Relaxed structures from a DFT study of Zn on Cd's site at the I2 stacking fault on (0001) in CdS (P63mc)

They can include metastable forms and reference structures, such as a clean host or a free molecule. Learned potentials proposed many of the starting structures, and made any amorphous part.

A guest at one site (Cd95S96Zn), relaxed in r2SCAN:
192
Lattice="12.4917 -7.2121 0 0 14.4242 0 -2.082 -1.202 27.0713" pbc="T T T"
Zn 0 0.001 0.001
S -0.001 0.001 2.37
S 6.246 -3.606 2.541
S 10.412 -3.609 2.54
S 4.158 0 2.54
S 8.327 0.001 2.537
S 2.079 3.602 2.54
S 6.245 3.606 2.542
S 10.412 3.611 2.54
S 0 7.214 2.542
S 4.163 7.213 2.537
S 8.332 7.213 2.54
S 2.08 10.823 2.54
Cd 10.44 -6.026 3.332
Cd 2.05 1.184 3.333
Cd 0 12.057 3.333
Cd 4.164 -2.403 3.372
Cd 8.33 -2.404 3.371
Cd 6.243 1.201 3.371
Cd 10.409 1.206 3.371
Cd 0 4.809 3.373
Cd 4.161 4.807 3.371
Cd 8.327 4.809 3.373
Cd 2.082 8.418 3.371
Cd 6.248 8.413 3.371
S 10.422 -6.017 5.888
S 4.164 -2.404 5.921
S 8.329 -2.404 5.921
S 2.069 1.195 5.888
S 6.244 1.202 5.922
S 10.41 1.204 5.921
S 0 4.809 5.922
S 4.162 4.808 5.921
S 8.327 4.809 5.922
S 2.082 8.417 5.921
S 6.247 8.414 5.921
S 0 12.036 5.888
Cd 10.411 -3.617 6.743
Cd 4.153 0.005 6.744
Cd 2.08 3.595 6.744
Cd 10.419 3.613 6.743
Cd 8.338 7.217 6.743
Cd 2.073 10.826 6.744
Cd 6.246 -3.606 6.757
Cd 0 0.001 6.766
Cd 8.328 0.001 6.757
Cd 6.245 3.606 6.756
Cd 0 7.213 6.757
Cd 4.164 7.213 6.757
S 6.246 -3.605 9.307
S 10.41 -3.609 9.297
S 0.001 0.001 9.31
S 4.16 0.002 9.297
S 8.328 0.001 9.308
S 2.081 3.603 9.297
S 6.246 3.607 9.307
S 10.413 3.608 9.297
S 0.001 7.213 9.307
S 4.165 7.212 9.308
S 8.331 7.215 9.296
S 2.079 10.82 9.297
Cd 10.408 -6.008 10.142
Cd 4.161 -2.402 10.135
Cd 8.331 -2.404 10.138
Cd 2.084 1.204 10.145
Cd 6.242 1.201 10.138
Cd 10.41 1.205 10.139
Cd 0 4.806 10.134
Cd 4.161 4.806 10.138
Cd 8.331 4.81 10.132
Cd 2.083 8.418 10.138
Cd 6.249 8.414 10.139
Cd 0 12.019 10.142
S 10.41 -6.009 12.692
S 4.165 -2.405 12.688
S 8.33 -2.402 12.691
S 2.083 1.203 12.696
S 6.243 1.201 12.691
S 10.41 1.204 12.692
S 0 4.81 12.688
S 4.162 4.807 12.691
S 8.328 4.809 12.685
S 2.084 8.415 12.691
S 6.247 8.414 12.691
S 0.001 12.02 12.692
Cd 8.328 -4.805 13.53
Cd 2.085 -1.203 13.53
Cd 6.246 -1.203 13.531
Cd 10.411 -1.2 13.534
Cd 0 2.408 13.53
Cd 4.165 2.405 13.537
Cd 8.326 2.405 13.526
Cd 2.081 6.011 13.531
Cd 6.245 6.008 13.526
Cd 10.409 6.01 13.528
Cd 0.002 9.615 13.53
Cd 4.166 9.617 13.534
S 8.329 -4.805 16.081
S 2.084 -1.204 16.081
S 6.246 -1.202 16.084
S 10.41 -1.202 16.087
S -0.001 2.408 16.081
S 4.165 2.405 16.089
S 8.325 2.404 16.079
S 2.082 6.011 16.084
S 6.244 6.008 16.079
S 10.409 6.01 16.079
S 0.003 9.616 16.081
S 4.164 9.617 16.087
Cd 6.247 -3.606 16.927
Cd 10.41 -3.606 16.93
Cd 0.002 0.002 16.914
Cd 4.164 -0.001 16.927
Cd 8.327 0.002 16.925
Cd 2.08 3.607 16.927
Cd 6.248 3.608 16.93
Cd 10.409 3.604 16.914
Cd 0.001 7.214 16.927
Cd 4.165 7.211 16.925
Cd 8.325 7.214 16.913
Cd 2.081 10.819 16.93
S 6.251 -3.606 19.478
S 10.409 -3.609 19.482
S 0.002 0.002 19.463
S 4.161 -0.003 19.478
S 8.326 0.005 19.477
S 2.077 3.606 19.478
S 6.249 3.609 19.482
S 10.409 3.604 19.463
S 0.001 7.217 19.478
S 4.167 7.209 19.477
S 8.325 7.214 19.463
S 2.079 10.82 19.482
Cd 8.329 -4.815 20.321
Cd 2.075 -1.199 20.321
Cd 6.246 -1.201 20.313
Cd 10.409 -1.2 20.305
Cd -0.001 2.397 20.321
Cd 4.163 2.404 20.305
Cd 8.334 2.409 20.321
Cd 2.082 6.011 20.313
Cd 6.253 6.014 20.321
Cd 10.41 6.011 20.282
Cd -0.006 9.621 20.321
Cd 4.165 9.616 20.305
S 10.409 6.011 22.827
S 8.327 -4.828 22.873
S 2.064 -1.191 22.873
S 6.246 -1.201 22.865
S 10.409 -1.202 22.856
S 0 2.384 22.873
S 4.164 2.405 22.856
S 8.346 2.414 22.873
S 2.082 6.011 22.865
S 6.263 6.021 22.873
S -0.018 9.627 22.873
S 4.163 9.617 22.856
Cd 6.248 -3.61 23.694
Cd 10.41 -3.608 23.682
Cd -0.03 -0.017 23.736
Cd 4.159 0.001 23.694
Cd 8.33 0.004 23.694
Cd 2.08 3.603 23.694
Cd 6.248 3.608 23.683
Cd 10.41 3.641 23.736
Cd -0.003 7.216 23.694
Cd 4.168 7.213 23.695
Cd 8.357 7.196 23.736
Cd 2.079 10.82 23.682
S 6.273 -3.625 26.244
S 10.409 -3.598 26.231
S 4.133 -0.014 26.243
S 8.33 0.034 26.244
S 2.054 3.587 26.243
S 6.239 3.603 26.231
S -0.003 7.246 26.243
S 4.194 7.198 26.244
S 2.088 10.815 26.23
S -0.145 -0.082 26.293
S 10.409 3.773 26.293
S 8.472 7.129 26.294
Cd 8.358 -4.853 27.063
Cd 4.171 -4.812 27.064
Cd 2.026 -1.205 27.063
Cd 6.245 -1.201 27.057
Cd -0.031 2.36 27.063
Cd 4.156 2.4 27.065
Cd 8.351 2.454 27.063
Cd -2.082 6.02 27.064
Cd 2.081 6.011 27.057
Cd 6.3 6.007 27.063
Cd -0.025 9.666 27.063
